Relaxed surfaces of NiZrB2O6 (R-3)

Miller indices refer to the conventional cell with roughly a = 4.7 Å, c = 14.8 Å. A slab's termination, or an adsorbate's site, needn't be the most stable one. Unless it was free, the lattice is the bulk crystal's, which may come from another functional.

A (2-1-16) slab (24 B, 12 Ni, 72 O and 12 Zr atoms), relaxed in r2SCAN+U:
120
Lattice="8.2112 0 0 -2.7371 13.8011 0 0 0 27.3553" pbc="T T F"
O 0.19 1.909 8.863
O 2.927 8.81 8.863
O 2.806 1.681 9.139
B 7.413 2.874 9.059
O 5.543 8.582 9.139
B 1.938 9.774 9.059
O 6.122 2.474 9.195
O 0.648 9.375 9.195
O -0.212 4.116 9.272
O 2.525 11.017 9.272
O 2.885 4.983 9.469
O 5.622 11.884 9.469
Ni 0.096 0.097 9.57
Ni 2.833 6.998 9.57
Zr 1.683 3.275 9.664
Zr 4.42 10.176 9.664
O 5.257 5.085 9.866
O -0.217 11.986 9.866
B 2.818 0.752 10.133
B 4.1 4.544 10.105
B 5.555 7.653 10.133
B -1.374 11.444 10.105
O 4.02 0.317 10.644
O 6.757 7.218 10.644
O 1.617 0.487 10.803
O 4.354 7.388 10.803
O 6.81 0.234 10.875
Zr 5.379 1.888 10.93
O 1.336 7.135 10.875
Zr -0.096 8.789 10.93
O 3.858 3.431 10.97
Ni 6.81 5.17 11.036
O -1.616 10.332 10.97
Ni 1.336 12.07 11.036
O 1.156 3.232 11.593
O 6.975 3.182 11.615
O 1.501 10.082 11.615
O 3.893 10.132 11.593
B 1.359 6.19 11.88
B 4.096 13.09 11.88
B -0.05 2.733 12.095
B 2.687 9.634 12.095
O 0.181 5.703 12.398
O 2.57 5.747 12.377
O 2.918 12.603 12.398
O 5.307 12.647 12.377
O 5.468 5.431 12.733
O -0.006 12.331 12.733
Ni 2.752 3.701 12.849
Ni 5.489 10.601 12.849
Zr 1.434 0.155 12.88
Zr 4.171 7.055 12.88
O 0.012 1.725 13.016
O 2.749 8.625 13.016
O 2.931 1.621 13.096
O 5.314 1.632 13.113
O -0.16 8.533 13.113
O 5.668 8.521 13.096
B 4.126 1.186 13.63
B -1.348 8.087 13.63
B 5.454 4.473 13.726
B -0.02 11.373 13.726
O 4.266 4.027 14.243
O -1.208 10.927 14.243
O 1.357 3.934 14.339
O 6.649 4.038 14.26
O 4.094 10.835 14.339
O 1.175 10.939 14.26
Ni 6.827 1.958 14.506
Zr -0.065 5.504 14.475
Ni 1.353 8.859 14.506
Zr 2.672 12.405 14.475
O 4.111 0.228 14.622
O -1.363 7.128 14.622
O 1.535 6.812 14.978
O 3.924 6.856 14.957
O 4.272 13.713 14.978
O -1.55 13.757 14.957
B 1.418 2.925 15.26
B 4.156 9.826 15.26
B 2.747 6.37 15.475
B 5.484 13.27 15.475
O 2.605 2.477 15.74
O 5.342 9.378 15.74
O 0.212 2.427 15.762
O 2.949 9.328 15.762
Ni 2.769 0.489 16.319
Ni 5.506 7.39 16.319
O 5.722 2.228 16.385
Zr 4.201 3.771 16.425
O 0.248 9.128 16.385
Zr -1.273 10.671 16.425
O 2.77 5.425 16.48
O 5.507 12.325 16.48
O -0.249 5.172 16.552
O 2.489 12.072 16.552
O 5.56 5.342 16.711
O 0.086 12.242 16.711
B 6.762 4.907 17.223
B 1.288 11.807 17.223
B 5.48 1.115 17.251
B 0.006 8.016 17.251
O 4.323 0.574 17.489
O -1.151 7.474 17.489
Zr -0.314 2.384 17.691
Zr 2.423 9.284 17.691
Ni 1.273 5.561 17.786
Ni 4.01 12.462 17.786
O 6.695 0.676 17.886
O 1.221 7.576 17.886
O 1.581 1.542 18.083
O 4.318 8.443 18.083
O 3.457 3.184 18.16
O 6.774 3.977 18.217
O 6.194 10.085 18.16
O 1.3 10.878 18.217
B 2.167 2.785 18.296
B 4.904 9.686 18.296
O 1.179 3.75 18.493
O 3.916 10.65 18.493

A (10-11) slab (16 B, 8 Ni, 48 O and 8 Zr atoms), relaxed in r2SCAN+U:
80
Lattice="5.7127 0 0 -1.7785 8.6267 0 0 0 30.8428" pbc="T T F"
O 2.46 4.01 7.879
O 3.64 8.148 7.879
O 3.976 2.22 8.16
B 3.718 3.546 8.186
O 0.691 6.31 8.292
Ni -1.255 6.517 8.346
O 4.72 4.449 8.579
B 1.534 6.984 9.096
Zr 4.829 0.77 9.167
Zr 1.067 4.374 9.2
O 0.665 2.202 9.527
O 2.555 6.084 9.571
O 1.362 8.187 9.658
O -1.416 7.404 10.351
B 1.575 2.147 10.557
O 2.356 3.277 10.568
B 3.486 6.357 10.618
O 0.583 5.562 11.133
O 4.387 1.417 11.309
Ni 0.261 7.729 11.409
O 1.57 1.212 11.559
Ni 3.949 3.41 11.663
O 3.528 5.524 11.686
B 0.622 4.92 12.328
B 4.359 0.63 12.412
O 0.092 3.633 12.414
O 2.072 7.966 12.406
O -0.807 7.457 13.236
Zr 1.05 2.042 13.417
O 2.908 3.087 13.356
O 1.192 5.455 13.48
Zr 3.037 6.441 13.504
O 4.923 1.088 13.607
O 2.132 0.537 14.435
O 4.062 4.851 14.45
B -0.199 7.903 14.382
B 3.513 3.585 14.48
O 0.615 3.083 15.201
O 2.58 7.42 15.309
Ni 0.197 5.114 15.379
Ni 3.925 0.822 15.464
O -0.236 7.142 15.534
O 3.508 2.852 15.642
O 0.06 1.085 16.393
B 0.61 2.35 16.363
O 1.991 5.399 16.408
B 2.543 6.66 16.461
O -0.8 4.848 17.236
Zr -0.693 8.121 17.339
O 2.931 0.48 17.363
Zr 3.073 3.894 17.426
O 1.214 2.848 17.487
O 3.151 7.105 17.607
O 4.031 2.302 18.429
B -0.237 5.305 18.431
O 0.272 6.596 18.437
B 3.501 1.016 18.515
O 0.595 0.412 19.156
Ni 0.173 2.526 19.18
O 2.553 4.723 19.284
Ni 2.083 6.833 19.433
O -0.264 4.518 19.534
O 3.54 0.374 19.71
B -1.142 8.206 20.225
O 1.767 2.659 20.275
B 2.547 3.788 20.285
O 3.76 7.158 20.492
O 0.982 6.375 21.184
O 3.457 3.733 21.316
O -0.211 8.479 21.272
Zr 3.056 1.562 21.643
Zr -0.706 5.165 21.675
B 0.81 7.578 21.747
O 5.116 1.486 22.264
Ni 3.6 8.045 22.497
O 1.653 8.252 22.551
B 0.405 2.389 22.657
O 0.147 3.716 22.683
O 1.662 1.926 22.964
O -1.295 6.414 22.964

A (01-12) slab (20 B, 10 Ni, 60 O and 10 Zr atoms), relaxed in r2SCAN+U with the first 36 atoms held:
100
Lattice="5.7127 0 0 0 9.4814 0 0 0 35.1291" pbc="T T F"
O 0.816 0.685 14.707
O 3.695 1.678 14.725
O 0.816 5.425 14.707
O 3.695 6.419 14.725
B 0.216 0 15.741
B 0.216 4.741 15.741
B 3.152 2.37 15.785
O 0.241 3.364 15.76
O 3.127 3.747 15.766
B 3.152 7.111 15.785
O 0.241 8.105 15.76
O 3.127 8.488 15.766
O 5.386 0.692 16.801
O 2.553 1.686 16.818
O 5.386 5.433 16.801
O 2.553 6.426 16.818
Ni 3.557 0 17.565
Zr 0.701 2.37 17.565
Ni 3.557 4.741 17.565
Zr 0.701 7.111 17.565
O 4.561 3.055 18.311
O 1.728 4.049 18.329
O 4.561 7.796 18.311
O 1.728 8.789 18.329
B 3.962 2.37 19.345
B 3.962 7.111 19.345
B 1.185 0 19.388
O 3.987 0.994 19.363
O 1.16 1.377 19.37
B 1.185 4.741 19.388
O 3.987 5.734 19.363
O 1.16 6.118 19.37
O 3.419 3.062 20.404
O 0.586 4.056 20.422
O 3.419 7.803 20.404
O 0.586 8.797 20.422
O 4.715 3.612 8.758
O 4.714 8.352 8.758
B 4.656 0.16 9.131
B 4.657 4.901 9.131
O 0.072 0.974 9.335
O 0.072 5.715 9.335
O 3.466 0.759 9.552
O 3.466 5.5 9.552
Zr 4.612 2.382 10.312
Zr 4.612 7.123 10.313
Ni 1.729 0.025 10.39
Ni 1.728 4.766 10.39
O 2.694 3.047 11.015
O 2.694 7.788 11.016
O 0.029 3.955 11.244
O 0.03 8.696 11.244
O 2.206 0.998 12.129
B 2.169 2.377 12.106
O 2.205 5.739 12.129
B 2.169 7.118 12.106
O 5.13 1.351 12.163
B 5.154 4.719 12.226
O 5.129 6.091 12.163
B 5.155 9.46 12.225
O 1.683 3.056 13.199
O 4.504 4.047 13.241
O 1.683 7.797 13.199
O 4.504 8.787 13.241
Zr 2.67 0.008 13.968
Ni 5.527 2.363 13.952
Zr 2.67 4.749 13.968
Ni 5.526 7.104 13.952
Ni 1.588 2.378 21.177
Zr 4.444 4.733 21.161
Ni 1.588 7.118 21.177
Zr 4.444 9.474 21.161
O 2.61 0.694 21.889
O 5.431 1.685 21.93
O 2.61 5.435 21.888
O 5.431 6.425 21.93
B 1.96 0.022 22.904
B 1.96 4.763 22.903
B 4.946 2.364 23.023
O 1.985 3.39 22.966
O 4.909 3.743 23
B 4.945 7.104 23.023
O 1.984 8.131 22.966
O 4.908 8.483 23
O 1.372 0.786 23.885
O 1.372 5.526 23.885
O 4.42 1.694 24.113
O 4.42 6.434 24.114
Ni 5.386 4.715 24.739
Ni 5.385 9.456 24.739
Zr 2.502 2.358 24.816
Zr 2.502 7.099 24.817
O 3.648 3.982 25.578
O 3.648 8.722 25.577
O 1.329 3.766 25.794
O 1.33 8.507 25.794
B 2.457 4.581 25.998
B 2.458 9.321 25.999
O 2.4 1.129 26.371
O 2.399 5.87 26.371
